Relaxed structures from a DFT study of Mg at the Σ5 (210)[001] symmetric tilt grain boundary in fcc Cu

They can include metastable forms and reference structures, such as a clean host or a free molecule. Learned potentials proposed many of the starting structures, and made any amorphous part.

A periodic cell (Cu179Mg), relaxed in r2SCAN with the first 30 atoms held:
180
Lattice="10.727 0 0 3.5757 7.9954 0 0 0 24.6857" pbc="T T T"
Cu 2.682 3.903 0
Cu 6.257 3.903 0
Cu 9.833 3.903 0
Cu 4.47 7.901 0
Cu 8.045 7.901 0
Cu 11.621 7.901 0
Cu 4.47 2.358 1.133
Cu 8.045 2.358 1.133
Cu 11.621 2.358 1.133
Cu 6.257 6.355 1.133
Cu 9.833 6.355 1.133
Cu 13.409 6.355 1.133
Cu 2.682 0.771 1.672
Cu 6.257 0.771 1.672
Cu 9.833 0.771 1.672
Cu 4.47 4.769 1.672
Cu 8.045 4.769 1.672
Cu 11.621 4.769 1.672
Cu 2.682 0.771 23.013
Cu 6.257 0.771 23.013
Cu 9.833 0.771 23.013
Cu 4.47 4.769 23.013
Cu 8.045 4.769 23.013
Cu 11.621 4.769 23.013
Cu 4.47 2.358 23.553
Cu 8.045 2.358 23.553
Cu 11.621 2.358 23.553
Cu 6.257 6.355 23.553
Cu 9.833 6.355 23.553
Cu 13.409 6.355 23.553
Cu 2.682 3.204 2.556
Cu 6.257 3.204 2.557
Cu 9.833 3.205 2.557
Cu 4.47 7.201 2.559
Cu 8.045 7.201 2.558
Cu 11.621 7.201 2.558
Cu 0.893 1.564 3.396
Cu 4.47 1.564 3.397
Cu 8.044 1.564 3.396
Cu 2.682 5.561 3.4
Cu 6.256 5.562 3.399
Cu 9.833 5.562 3.399
Cu 4.469 3.979 4.149
Cu 8.044 3.981 4.148
Cu 11.621 3.979 4.148
Cu 6.256 7.976 4.149
Cu 9.833 7.976 4.148
Cu 13.408 7.976 4.148
Cu 2.682 2.38 4.953
Cu 6.257 2.382 4.956
Cu 9.831 2.381 4.955
Cu 4.468 6.376 4.962
Cu 8.044 6.378 4.96
Cu 11.622 6.375 4.958
Cu 0.89 0.774 5.765
Cu 4.471 0.774 5.767
Cu 8.044 0.775 5.766
Cu 2.683 4.767 5.776
Cu 6.254 4.773 5.774
Cu 9.832 4.77 5.771
Cu 4.47 3.173 6.547
Cu 8.043 3.177 6.544
Cu 11.62 3.17 6.543
Cu 6.254 7.171 6.547
Cu 9.836 7.169 6.542
Cu 13.405 7.167 6.544
Cu 2.68 1.571 7.345
Cu 9.826 1.571 7.35
Cu 6.262 1.571 7.353
Cu 4.464 5.563 7.368
Cu 8.045 5.57 7.359
Cu 11.623 5.554 7.357
Cu 2.678 3.953 8.183
Cu 6.257 3.971 8.169
Cu 9.832 3.965 8.165
Cu 4.457 7.968 8.151
Cu 8.052 7.969 8.152
Cu 11.622 7.959 8.156
Cu 4.477 2.381 8.919
Cu 8.046 2.386 8.923
Cu 11.609 2.383 8.92
Cu 6.25 6.392 8.927
Cu 9.854 6.373 8.916
Cu 13.389 6.365 8.922
Cu 6.283 0.741 9.748
Cu 9.807 0.744 9.744
Cu 2.676 0.775 9.735
Cu 4.463 4.724 9.772
Cu 11.618 4.729 9.781
Cu 8.048 4.762 9.75
Cu 6.295 3.187 10.63
Cu 9.794 3.202 10.639
Cu 4.432 7.17 10.573
Cu 8.072 7.182 10.572
Cu 2.678 3.149 10.692
Cu 11.626 7.167 10.668
Cu 0.815 1.616 11.191
Cu 4.538 1.617 11.191
Cu 8.049 1.579 11.209
Cu 2.684 5.568 11.207
Cu 6.255 5.573 11.196
Cu 9.825 5.598 11.206
Cu 6.233 0.026 12.342
Cu 9.858 0.014 12.342
Mg 2.676 0.085 12.342
Cu 4.497 4.028 12.342
Cu 8.039 4.047 12.342
Cu 11.593 4.037 12.342
Cu 0.816 1.619 13.493
Cu 4.538 1.621 13.493
Cu 8.049 1.583 13.475
Cu 2.684 5.572 13.477
Cu 6.257 5.576 13.49
Cu 9.825 5.602 13.478
Cu 2.677 3.152 13.991
Cu 9.794 3.205 14.044
Cu 11.626 7.17 14.015
Cu 6.295 3.19 14.054
Cu 4.433 7.172 14.109
Cu 8.072 7.186 14.112
Cu 6.284 0.745 14.937
Cu 9.808 0.746 14.94
Cu 2.676 0.779 14.95
Cu 4.463 4.727 14.912
Cu 11.618 4.732 14.903
Cu 8.049 4.765 14.935
Cu 4.476 2.385 15.766
Cu 8.046 2.39 15.762
Cu 11.608 2.387 15.765
Cu 6.25 6.396 15.757
Cu 9.854 6.378 15.768
Cu 13.39 6.369 15.762
Cu 2.677 3.956 16.501
Cu 6.257 3.974 16.515
Cu 9.833 3.968 16.519
Cu 4.457 7.971 16.533
Cu 8.052 7.971 16.532
Cu 11.622 7.961 16.528
Cu 2.68 1.574 17.339
Cu 6.262 1.573 17.331
Cu 9.826 1.573 17.334
Cu 4.464 5.565 17.316
Cu 8.045 5.573 17.326
Cu 11.623 5.556 17.327
Cu 4.47 3.176 18.138
Cu 8.043 3.18 18.141
Cu 11.62 3.173 18.143
Cu 6.254 7.174 18.138
Cu 9.836 7.171 18.143
Cu 13.405 7.169 18.142
Cu 0.89 0.774 18.919
Cu 4.471 0.775 18.918
Cu 8.045 0.775 18.918
Cu 2.683 4.767 18.908
Cu 6.255 4.774 18.91
Cu 9.832 4.771 18.914
Cu 2.682 2.38 19.732
Cu 6.257 2.382 19.728
Cu 9.831 2.381 19.73
Cu 4.468 6.376 19.723
Cu 8.044 6.378 19.726
Cu 11.622 6.375 19.727
Cu 4.47 3.98 20.536
Cu 8.044 3.981 20.537
Cu 11.621 3.98 20.537
Cu 6.257 7.977 20.536
Cu 9.834 7.977 20.538
Cu 13.408 7.977 20.538
Cu 0.894 1.563 21.289
Cu 4.471 1.563 21.289
Cu 8.045 1.563 21.289
Cu 2.683 5.56 21.285
Cu 6.257 5.561 21.286
Cu 9.833 5.561 21.287
Cu 2.682 3.204 22.129
Cu 6.257 3.204 22.128
Cu 9.832 3.204 22.129
Cu 4.47 7.201 22.126
Cu 8.045 7.2 22.127
Cu 11.621 7.2 22.128

A periodic cell (Cu179Mg), relaxed in r2SCAN with the first 30 atoms held:
180
Lattice="10.727 0 0 3.5757 7.9954 0 0 0 24.6857" pbc="T T T"
Cu 2.682 3.903 0
Cu 6.257 3.903 0
Cu 9.833 3.903 0
Cu 4.47 7.901 0
Cu 8.045 7.901 0
Cu 11.621 7.901 0
Cu 4.47 2.358 1.133
Cu 8.045 2.358 1.133
Cu 11.621 2.358 1.133
Cu 6.257 6.355 1.133
Cu 9.833 6.355 1.133
Cu 13.409 6.355 1.133
Cu 2.682 0.771 1.672
Cu 6.257 0.771 1.672
Cu 9.833 0.771 1.672
Cu 4.47 4.769 1.672
Cu 8.045 4.769 1.672
Cu 11.621 4.769 1.672
Cu 2.682 0.771 23.013
Cu 6.257 0.771 23.013
Cu 9.833 0.771 23.013
Cu 4.47 4.769 23.013
Cu 8.045 4.769 23.013
Cu 11.621 4.769 23.013
Cu 4.47 2.358 23.553
Cu 8.045 2.358 23.553
Cu 11.621 2.358 23.553
Cu 6.257 6.355 23.553
Cu 9.833 6.355 23.553
Cu 13.409 6.355 23.553
Cu 2.681 3.193 2.559
Cu 6.259 3.193 2.56
Cu 9.833 3.193 2.56
Cu 4.469 7.189 2.56
Cu 8.046 7.189 2.56
Cu 11.622 7.19 2.558
Cu 0.89 1.544 3.397
Cu 4.471 1.547 3.395
Cu 8.048 1.545 3.398
Cu 2.68 5.54 3.398
Cu 6.258 5.541 3.4
Cu 9.834 5.542 3.399
Cu 6.255 7.95 4.147
Cu 9.837 7.95 4.147
Cu 4.469 3.953 4.151
Cu 8.049 3.952 4.155
Cu 11.619 3.951 4.154
Cu 13.407 7.949 4.151
Cu 2.677 2.347 4.954
Cu 6.262 2.347 4.957
Cu 9.833 2.344 4.965
Cu 4.465 6.341 4.959
Cu 8.048 6.344 4.961
Cu 11.623 6.341 4.961
Cu 0.887 0.732 5.77
Cu 4.471 0.734 5.755
Cu 8.05 0.732 5.774
Cu 2.677 4.728 5.777
Cu 6.26 4.727 5.773
Cu 9.835 4.727 5.776
Cu 4.469 3.127 6.542
Cu 6.252 7.119 6.537
Cu 9.841 7.12 6.542
Cu 8.051 3.119 6.558
Cu 11.615 3.123 6.558
Cu 13.406 7.122 6.55
Cu 2.684 1.518 7.337
Cu 6.256 1.513 7.344
Cu 9.831 1.512 7.379
Cu 4.47 5.504 7.358
Cu 8.049 5.499 7.356
Cu 11.617 5.505 7.367
Cu 8.045 7.891 8.123
Cu 2.676 3.9 8.178
Cu 6.265 3.899 8.172
Cu 9.832 3.893 8.196
Cu 4.473 7.906 8.163
Cu 11.617 7.901 8.178
Cu 4.473 2.327 8.912
Cu 8.033 2.308 8.946
Cu 11.629 2.312 8.943
Cu 6.261 6.308 8.908
Cu 9.825 6.3 8.918
Cu 13.415 6.305 8.912
Cu 2.734 0.674 9.7
Cu 6.199 0.655 9.715
Cu 9.834 0.649 9.774
Cu 4.479 4.661 9.76
Cu 8.042 4.684 9.773
Cu 11.614 4.681 9.784
Cu 4.493 7.077 10.613
Cu 8.021 7.121 10.636
Cu 11.623 7.057 10.647
Cu 2.662 3.13 10.679
Cu 6.282 3.121 10.681
Mg 9.829 3.006 11.051
Cu 1.033 1.389 11.173
Cu 7.908 1.373 11.175
Cu 4.466 1.551 11.19
Cu 2.719 5.543 11.193
Cu 6.248 5.539 11.2
Cu 9.804 5.582 11.211
Cu 9.846 0.097 12.311
Cu 4.474 4.043 12.339
Cu 2.733 0.013 12.35
Cu 6.186 0.017 12.354
Cu 7.939 4.185 12.432
Cu 11.719 4.215 12.42
Cu 0.888 1.744 13.416
Cu 8.047 1.725 13.418
Cu 4.463 1.652 13.462
Cu 2.735 5.713 13.467
Cu 6.2 5.686 13.481
Cu 9.829 5.671 13.479
Cu 2.706 3.276 14.042
Cu 9.829 3.295 14.028
Cu 4.469 7.317 14.027
Cu 11.629 7.275 13.988
Cu 6.226 3.259 14.052
Cu 8.028 7.237 14.061
Cu 2.667 0.84 14.893
Cu 6.268 0.819 14.883
Cu 9.828 0.848 14.875
Cu 4.462 4.832 14.932
Cu 8.02 4.832 14.925
Cu 11.644 4.848 14.914
Cu 4.466 2.45 15.745
Cu 8.04 2.459 15.729
Cu 11.618 2.467 15.728
Cu 9.838 6.457 15.748
Cu 13.412 6.474 15.745
Cu 6.239 6.466 15.758
Cu 4.467 0.038 16.499
Cu 8.048 0.04 16.487
Cu 0.885 0.05 16.501
Cu 2.681 4.035 16.511
Cu 6.249 4.034 16.515
Cu 9.832 4.04 16.497
Cu 2.676 1.629 17.307
Cu 6.259 1.626 17.301
Cu 9.829 1.634 17.298
Cu 4.462 5.634 17.325
Cu 8.042 5.632 17.315
Cu 11.624 5.631 17.316
Cu 4.467 3.225 18.128
Cu 8.044 3.227 18.12
Cu 11.618 3.227 18.122
Cu 6.253 7.229 18.132
Cu 9.835 7.227 18.125
Cu 13.405 7.229 18.129
Cu 0.889 0.821 18.902
Cu 4.469 0.819 18.898
Cu 8.044 0.82 18.897
Cu 2.679 4.816 18.907
Cu 6.255 4.818 18.905
Cu 9.832 4.818 18.9
Cu 2.679 2.415 19.715
Cu 6.258 2.415 19.712
Cu 9.83 2.416 19.712
Cu 4.467 6.416 19.723
Cu 8.045 6.417 19.718
Cu 11.619 6.415 19.72
Cu 2.681 0.012 20.531
Cu 6.257 0.011 20.528
Cu 9.831 0.011 20.531
Cu 4.469 4.007 20.53
Cu 8.045 4.008 20.526
Cu 11.618 4.007 20.528
Cu 0.892 1.584 21.281
Cu 4.47 1.583 21.28
Cu 8.045 1.584 21.28
Cu 2.68 5.581 21.283
Cu 6.257 5.582 21.282
Cu 9.832 5.581 21.281
Cu 2.681 3.214 22.123
Cu 6.258 3.215 22.122
Cu 9.832 3.215 22.123
Cu 4.469 7.214 22.126
Cu 8.046 7.213 22.125
Cu 11.62 7.214 22.126

A periodic cell (Cu180Mg), relaxed in r2SCAN with the first 30 atoms held:
181
Lattice="10.727 0 0 3.5757 7.9954 0 0 0 24.6857" pbc="T T T"
Cu 2.682 3.903 0
Cu 6.257 3.903 0
Cu 9.833 3.903 0
Cu 4.47 7.901 0
Cu 8.045 7.901 0
Cu 11.621 7.901 0
Cu 4.47 2.358 1.133
Cu 8.045 2.358 1.133
Cu 11.621 2.358 1.133
Cu 6.257 6.355 1.133
Cu 9.833 6.355 1.133
Cu 13.409 6.355 1.133
Cu 2.682 0.771 1.672
Cu 6.257 0.771 1.672
Cu 9.833 0.771 1.672
Cu 4.47 4.769 1.672
Cu 8.045 4.769 1.672
Cu 11.621 4.769 1.672
Cu 2.682 0.771 23.013
Cu 6.257 0.771 23.013
Cu 9.833 0.771 23.013
Cu 4.47 4.769 23.013
Cu 8.045 4.769 23.013
Cu 11.621 4.769 23.013
Cu 4.47 2.358 23.553
Cu 8.045 2.358 23.553
Cu 11.621 2.358 23.553
Cu 6.257 6.355 23.553
Cu 9.833 6.355 23.553
Cu 13.409 6.355 23.553
Cu 2.681 3.204 2.548
Cu 6.257 3.201 2.547
Cu 9.835 3.202 2.547
Cu 4.471 7.198 2.546
Cu 8.044 7.198 2.546
Cu 11.621 7.197 2.55
Cu 0.895 1.559 3.384
Cu 4.464 1.558 3.385
Cu 8.047 1.559 3.376
Cu 2.681 5.555 3.391
Cu 6.258 5.551 3.385
Cu 9.833 5.553 3.391
Cu 4.467 3.969 4.133
Cu 8.047 3.965 4.136
Cu 11.62 3.973 4.139
Cu 6.254 7.967 4.127
Cu 9.828 7.967 4.125
Cu 13.415 7.969 4.126
Cu 2.677 2.374 4.938
Cu 6.253 2.366 4.931
Cu 9.84 2.371 4.937
Cu 4.475 6.364 4.934
Cu 8.038 6.36 4.932
Cu 11.621 6.366 4.945
Cu 0.902 0.765 5.745
Cu 4.456 0.758 5.737
Cu 8.048 0.766 5.708
Cu 6.257 4.744 5.743
Cu 2.683 4.76 5.756
Cu 9.829 4.753 5.757
Cu 8.045 3.139 6.526
Cu 4.466 3.152 6.518
Cu 11.623 3.165 6.533
Cu 9.812 7.149 6.498
Cu 6.256 7.151 6.513
Cu 13.429 7.155 6.504
Cu 6.242 1.541 7.306
Cu 2.68 1.56 7.33
Cu 9.848 1.555 7.324
Cu 4.495 5.538 7.323
Cu 8.022 5.531 7.317
Cu 11.616 5.554 7.342
Cu 11.617 7.967 8.015
Cu 6.259 3.916 8.133
Cu 9.816 3.936 8.142
Cu 2.693 3.953 8.136
Cu 4.494 7.948 8.129
Cu 8.025 7.939 8.118
Cu 4.482 2.349 8.893
Cu 8.022 2.315 8.905
Cu 11.626 2.374 8.915
Cu 6.264 6.344 8.902
Cu 9.769 6.344 8.859
Cu 13.465 6.345 8.858
Cu 2.691 0.733 9.719
Cu 6.212 0.729 9.714
Cu 9.866 0.717 9.702
Cu 4.518 4.699 9.731
Cu 8.005 4.689 9.719
Cu 11.609 4.733 9.733
Cu 11.613 7.189 10.239
Cu 2.719 3.15 10.54
Cu 9.776 3.104 10.554
Cu 4.528 7.142 10.59
Cu 7.997 7.168 10.598
Cu 6.272 3.113 10.665
Cu 0.915 1.517 11.183
Cu 8.046 1.467 11.197
Cu 4.444 1.569 11.201
Cu 6.275 5.53 11.206
Cu 2.773 5.57 11.159
Cu 9.72 5.551 11.16
Cu 6.15 0.042 12.342
Cu 9.936 0.023 12.341
Cu 8.066 3.926 12.342
Mg 11.611 3.897 12.343
Cu 4.457 3.98 12.341
Cu 11.607 6.443 12.343
Cu 6.258 7.982 12.341
Cu 0.917 1.518 13.502
Cu 8.045 1.473 13.487
Cu 4.444 1.572 13.483
Cu 6.276 5.532 13.479
Cu 2.774 5.572 13.526
Cu 9.72 5.554 13.526
Cu 6.27 3.116 14.019
Cu 9.777 3.106 14.13
Cu 2.719 3.152 14.146
Cu 4.529 7.144 14.093
Cu 7.997 7.171 14.083
Cu 11.612 7.192 14.445
Cu 2.692 0.735 14.966
Cu 6.212 0.732 14.969
Cu 9.866 0.719 14.981
Cu 4.519 4.702 14.954
Cu 8.005 4.69 14.966
Cu 11.608 4.737 14.953
Cu 8.022 2.317 15.78
Cu 4.482 2.352 15.792
Cu 11.625 2.377 15.77
Cu 6.265 6.347 15.782
Cu 9.769 6.347 15.826
Cu 13.464 6.347 15.826
Cu 9.817 3.937 16.543
Cu 2.693 3.954 16.548
Cu 6.259 3.918 16.551
Cu 4.494 7.948 16.555
Cu 8.026 7.941 16.566
Cu 11.617 7.967 16.671
Cu 11.617 5.554 17.344
Cu 6.242 1.543 17.377
Cu 2.68 1.56 17.354
Cu 9.848 1.556 17.361
Cu 4.495 5.539 17.362
Cu 8.023 5.532 17.367
Cu 8.045 3.14 18.159
Cu 4.466 3.154 18.166
Cu 11.624 3.165 18.152
Cu 9.813 7.15 18.188
Cu 6.257 7.152 18.171
Cu 13.429 7.156 18.182
Cu 0.903 0.764 18.939
Cu 4.457 0.758 18.947
Cu 6.258 4.744 18.942
Cu 2.683 4.76 18.929
Cu 9.831 4.752 18.927
Cu 8.049 0.766 18.977
Cu 2.678 2.373 19.747
Cu 9.841 2.37 19.747
Cu 11.621 6.366 19.74
Cu 6.253 2.366 19.753
Cu 4.476 6.363 19.751
Cu 8.039 6.36 19.754
Cu 8.048 3.964 20.549
Cu 11.622 3.972 20.546
Cu 4.467 3.97 20.553
Cu 6.255 7.967 20.558
Cu 9.828 7.968 20.561
Cu 13.416 7.969 20.559
Cu 0.897 1.558 21.301
Cu 4.465 1.558 21.301
Cu 8.048 1.559 21.309
Cu 2.682 5.554 21.295
Cu 6.258 5.55 21.301
Cu 9.835 5.552 21.295
Cu 2.68 3.203 22.138
Cu 6.257 3.2 22.138
Cu 9.836 3.202 22.137
Cu 4.47 7.198 22.14
Cu 8.044 7.198 22.139
Cu 11.622 7.197 22.135

A periodic cell (Cu179Mg), relaxed in r2SCAN with the first 30 atoms held:
180
Lattice="10.727 0 0 3.5757 7.9954 0 0 0 24.6857" pbc="T T T"
Cu 2.682 3.903 0
Cu 6.257 3.903 0
Cu 9.833 3.903 0
Cu 4.47 7.901 0
Cu 8.045 7.901 0
Cu 11.621 7.901 0
Cu 4.47 2.358 1.133
Cu 8.045 2.358 1.133
Cu 11.621 2.358 1.133
Cu 6.257 6.355 1.133
Cu 9.833 6.355 1.133
Cu 13.409 6.355 1.133
Cu 2.682 0.771 1.672
Cu 6.257 0.771 1.672
Cu 9.833 0.771 1.672
Cu 4.47 4.769 1.672
Cu 8.045 4.769 1.672
Cu 11.621 4.769 1.672
Cu 2.682 0.771 23.013
Cu 6.257 0.771 23.013
Cu 9.833 0.771 23.013
Cu 4.47 4.769 23.013
Cu 8.045 4.769 23.013
Cu 11.621 4.769 23.013
Cu 4.47 2.358 23.553
Cu 8.045 2.358 23.553
Cu 11.621 2.358 23.553
Cu 6.257 6.355 23.553
Cu 9.833 6.355 23.553
Cu 13.409 6.355 23.553
Cu 2.682 3.204 2.555
Cu 6.257 3.205 2.558
Cu 9.833 3.204 2.558
Cu 4.469 7.2 2.561
Cu 8.044 7.201 2.561
Cu 11.621 7.201 2.558
Cu 0.892 1.562 3.398
Cu 4.47 1.563 3.398
Cu 8.044 1.564 3.397
Cu 2.684 5.559 3.401
Cu 6.254 5.563 3.402
Cu 9.832 5.561 3.398
Cu 8.043 3.981 4.149
Cu 11.621 3.977 4.15
Cu 9.834 7.975 4.149
Cu 4.468 3.978 4.153
Cu 6.255 7.975 4.156
Cu 13.407 7.975 4.15
Cu 2.68 2.38 4.949
Cu 6.257 2.381 4.957
Cu 9.831 2.38 4.957
Cu 4.466 6.375 4.969
Cu 8.044 6.378 4.963
Cu 11.623 6.37 4.956
Cu 0.884 0.773 5.771
Cu 4.474 0.772 5.77
Cu 8.045 0.774 5.769
Cu 2.678 4.761 5.782
Cu 6.254 4.774 5.777
Cu 9.835 4.768 5.769
Cu 8.044 3.175 6.543
Cu 9.849 7.163 6.541
Cu 13.393 7.161 6.545
Cu 4.47 3.17 6.55
Cu 11.616 3.17 6.551
Cu 6.251 7.176 6.561
Cu 2.681 1.575 7.34
Cu 6.264 1.569 7.355
Cu 9.822 1.57 7.359
Cu 4.452 5.551 7.372
Cu 8.053 5.571 7.355
Cu 11.623 5.559 7.369
Cu 2.679 3.944 8.201
Cu 6.269 3.971 8.164
Cu 9.819 3.982 8.163
Cu 4.432 7.948 8.156
Cu 8.076 7.952 8.153
Cu 11.62 7.969 8.172
Cu 4.506 2.417 8.937
Cu 8.043 2.399 8.93
Cu 11.58 2.4 8.933
Cu 6.251 6.345 8.908
Cu 9.844 6.388 8.941
Cu 13.396 6.376 8.943
Mg 2.686 0.738 9.833
Cu 6.256 0.768 9.764
Cu 9.823 0.754 9.772
Cu 11.615 4.739 9.769
Cu 4.459 4.766 9.801
Cu 8.055 4.79 9.774
Cu 9.795 3.212 10.639
Cu 6.292 3.255 10.648
Cu 2.679 3.213 10.73
Cu 4.396 7.174 10.739
Cu 8.124 7.185 10.74
Cu 11.61 7.204 10.652
Cu 8.032 1.615 11.214
Cu 2.624 5.6 11.23
Cu 9.874 5.584 11.226
Cu 6.265 5.673 11.208
Cu 0.802 1.646 11.253
Cu 4.569 1.668 11.255
Cu 8.048 4.066 12.349
Cu 2.682 0.045 12.42
Cu 6.287 0.055 12.375
Cu 9.795 0.057 12.372
Cu 11.601 4.034 12.366
Cu 4.482 4.082 12.35
Cu 0.9 1.585 13.509
Cu 4.459 1.587 13.508
Cu 8.043 1.605 13.486
Cu 2.675 5.593 13.492
Cu 6.26 5.593 13.48
Cu 9.832 5.594 13.491
Cu 2.683 3.185 14.023
Cu 6.252 3.184 14.021
Cu 9.83 3.18 14.033
Cu 4.459 7.175 14.034
Cu 8.053 7.178 14.038
Cu 11.618 7.182 14.048
Cu 2.68 0.751 14.943
Cu 6.26 0.756 14.925
Cu 9.826 0.752 14.925
Cu 4.47 4.748 14.915
Cu 8.042 4.746 14.917
Cu 11.618 4.745 14.921
Cu 4.469 2.393 15.765
Cu 8.042 2.391 15.76
Cu 11.618 2.392 15.767
Cu 6.255 6.386 15.755
Cu 9.832 6.387 15.761
Cu 13.406 6.386 15.761
Cu 2.681 3.97 16.509
Cu 6.256 3.97 16.51
Cu 9.829 3.971 16.513
Cu 4.465 7.967 16.514
Cu 8.047 7.968 16.515
Cu 11.619 7.968 16.518
Cu 2.681 1.575 17.33
Cu 6.257 1.573 17.326
Cu 9.83 1.573 17.326
Cu 4.469 5.569 17.321
Cu 8.043 5.57 17.321
Cu 11.619 5.569 17.323
Cu 4.47 3.178 18.138
Cu 8.043 3.178 18.137
Cu 11.619 3.179 18.139
Cu 6.256 7.176 18.134
Cu 9.832 7.174 18.138
Cu 13.407 7.174 18.138
Cu 0.892 0.776 18.911
Cu 4.469 0.776 18.912
Cu 8.044 0.776 18.913
Cu 2.682 4.773 18.909
Cu 6.257 4.774 18.909
Cu 9.831 4.774 18.91
Cu 2.681 2.383 19.726
Cu 6.257 2.382 19.726
Cu 9.832 2.382 19.726
Cu 4.47 6.379 19.723
Cu 8.044 6.379 19.724
Cu 11.62 6.378 19.725
Cu 4.47 3.981 20.535
Cu 8.045 3.981 20.535
Cu 11.621 3.981 20.535
Cu 6.257 7.979 20.534
Cu 9.833 7.978 20.535
Cu 13.409 7.978 20.535
Cu 0.894 1.564 21.286
Cu 4.47 1.564 21.287
Cu 8.045 1.564 21.287
Cu 2.683 5.561 21.286
Cu 6.258 5.562 21.285
Cu 9.833 5.562 21.286
Cu 2.682 3.204 22.127
Cu 6.258 3.204 22.127
Cu 9.833 3.204 22.127
Cu 4.47 7.202 22.126
Cu 8.045 7.201 22.126
Cu 11.621 7.201 22.127

A periodic cell (Cu179Mg), relaxed in r2SCAN with the first 30 atoms held:
180
Lattice="10.727 0 0 3.5757 7.9954 0 0 0 24.6857" pbc="T T T"
Cu 2.682 3.903 0
Cu 6.257 3.903 0
Cu 9.833 3.903 0
Cu 4.47 7.901 0
Cu 8.045 7.901 0
Cu 11.621 7.901 0
Cu 4.47 2.358 1.133
Cu 8.045 2.358 1.133
Cu 11.621 2.358 1.133
Cu 6.257 6.355 1.133
Cu 9.833 6.355 1.133
Cu 13.409 6.355 1.133
Cu 2.682 0.771 1.672
Cu 6.257 0.771 1.672
Cu 9.833 0.771 1.672
Cu 4.47 4.769 1.672
Cu 8.045 4.769 1.672
Cu 11.621 4.769 1.672
Cu 2.682 0.771 23.013
Cu 6.257 0.771 23.013
Cu 9.833 0.771 23.013
Cu 4.47 4.769 23.013
Cu 8.045 4.769 23.013
Cu 11.621 4.769 23.013
Cu 4.47 2.358 23.553
Cu 8.045 2.358 23.553
Cu 11.621 2.358 23.553
Cu 6.257 6.355 23.553
Cu 9.833 6.355 23.553
Cu 13.409 6.355 23.553
Cu 2.682 3.21 2.558
Cu 6.257 3.21 2.558
Cu 9.833 3.211 2.559
Cu 4.469 7.209 2.559
Cu 8.045 7.209 2.559
Cu 11.621 7.208 2.559
Cu 0.892 1.576 3.402
Cu 4.47 1.576 3.401
Cu 8.045 1.575 3.401
Cu 2.682 5.574 3.4
Cu 6.255 5.575 3.399
Cu 9.832 5.574 3.4
Cu 8.044 3.996 4.15
Cu 11.62 3.996 4.149
Cu 2.68 0 4.154
Cu 4.469 3.996 4.151
Cu 9.834 7.993 4.153
Cu 13.406 7.993 4.155
Cu 2.682 2.402 4.962
Cu 6.257 2.401 4.962
Cu 9.83 2.401 4.963
Cu 4.467 6.403 4.962
Cu 8.043 6.401 4.959
Cu 11.621 6.397 4.964
Cu 0.89 0.801 5.781
Cu 4.471 0.8 5.776
Cu 8.043 0.798 5.78
Cu 2.681 4.799 5.773
Cu 6.255 4.801 5.771
Cu 9.83 4.799 5.771
Cu 4.472 3.204 6.548
Cu 8.04 3.204 6.548
Cu 11.618 3.208 6.542
Cu 9.834 7.197 6.549
Cu 6.255 7.208 6.552
Cu 13.405 7.202 6.558
Cu 2.682 1.609 7.364
Cu 6.259 1.598 7.369
Cu 9.825 1.605 7.368
Cu 4.472 5.607 7.359
Cu 8.039 5.606 7.357
Cu 11.618 5.597 7.372
Cu 0.889 0.017 8.183
Cu 4.477 0.009 8.169
Cu 8.035 0 8.181
Cu 2.687 4.013 8.161
Cu 6.257 4.005 8.164
Cu 9.821 4.013 8.159
Cu 4.483 2.424 8.93
Cu 8.031 2.422 8.933
Cu 11.614 2.44 8.922
Cu 6.256 6.439 8.93
Cu 9.828 6.422 8.934
Cu 13.409 6.419 8.937
Cu 2.681 0.808 9.757
Cu 6.255 0.786 9.796
Cu 9.828 0.785 9.769
Cu 4.505 4.81 9.752
Cu 8.008 4.818 9.751
Cu 11.615 4.79 9.791
Cu 2.749 3.302 10.591
Cu 9.758 3.301 10.592
Cu 8.02 7.24 10.645
Cu 6.259 3.212 10.664
Cu 4.488 7.224 10.651
Cu 11.62 7.213 10.669
Cu 4.436 1.643 11.219
Cu 8.073 1.628 11.218
Cu 6.257 5.629 11.226
Cu 2.717 5.66 11.219
Cu 9.788 5.673 11.216
Mg 0.892 1.754 11.361
Cu 6.241 0.064 12.346
Cu 4.474 4.047 12.348
Cu 8.043 4.032 12.344
Cu 11.608 4.244 12.334
Cu 6.29 7.968 12.394
Cu 13.383 7.971 12.392
Cu 4.457 1.562 13.488
Cu 8.05 1.55 13.486
Cu 2.683 5.548 13.496
Cu 6.281 5.528 13.496
Cu 9.8 5.556 13.488
Cu 0.89 1.418 13.667
Cu 2.626 3.124 13.976
Cu 6.26 3.129 14.018
Cu 9.876 3.121 13.975
Cu 11.591 7.125 14.028
Cu 4.483 7.072 14.051
Cu 8.054 7.141 14.055
Cu 6.255 0.715 14.922
Cu 4.464 4.677 14.912
Cu 8.056 4.684 14.922
Cu 11.607 4.712 14.92
Cu 2.726 0.694 14.968
Cu 9.781 0.682 14.96
Cu 4.467 2.348 15.761
Cu 8.045 2.346 15.758
Cu 11.615 2.373 15.81
Cu 6.265 6.332 15.766
Cu 9.826 6.342 15.766
Cu 13.4 6.335 15.766
Cu 2.681 3.931 16.507
Cu 6.258 3.926 16.509
Cu 9.827 3.929 16.515
Cu 4.468 7.933 16.507
Cu 8.059 7.925 16.536
Cu 11.601 7.921 16.53
Cu 2.685 1.541 17.339
Cu 6.257 1.54 17.33
Cu 9.824 1.538 17.337
Cu 4.47 5.534 17.317
Cu 8.044 5.53 17.328
Cu 11.617 5.528 17.329
Cu 4.47 3.149 18.137
Cu 8.041 3.145 18.14
Cu 6.255 7.146 18.136
Cu 9.831 7.139 18.149
Cu 13.407 7.144 18.135
Cu 11.619 3.152 18.157
Cu 0.892 0.75 18.913
Cu 8.041 0.749 18.919
Cu 4.471 0.751 18.92
Cu 2.684 4.748 18.911
Cu 6.255 4.748 18.91
Cu 9.829 4.745 18.917
Cu 2.683 2.362 19.731
Cu 6.256 2.361 19.729
Cu 9.83 2.36 19.732
Cu 4.469 6.358 19.721
Cu 8.041 6.357 19.727
Cu 11.622 6.355 19.727
Cu 4.471 3.965 20.535
Cu 8.043 3.964 20.537
Cu 11.622 3.966 20.541
Cu 6.256 7.963 20.535
Cu 9.833 7.961 20.539
Cu 13.408 7.961 20.534
Cu 0.894 1.552 21.288
Cu 4.47 1.552 21.29
Cu 8.044 1.551 21.29
Cu 2.685 5.549 21.287
Cu 6.255 5.55 21.287
Cu 9.832 5.55 21.288
Cu 2.683 3.198 22.129
Cu 6.257 3.198 22.128
Cu 9.832 3.198 22.128
Cu 4.47 7.195 22.125
Cu 8.044 7.194 22.127
Cu 11.622 7.193 22.127
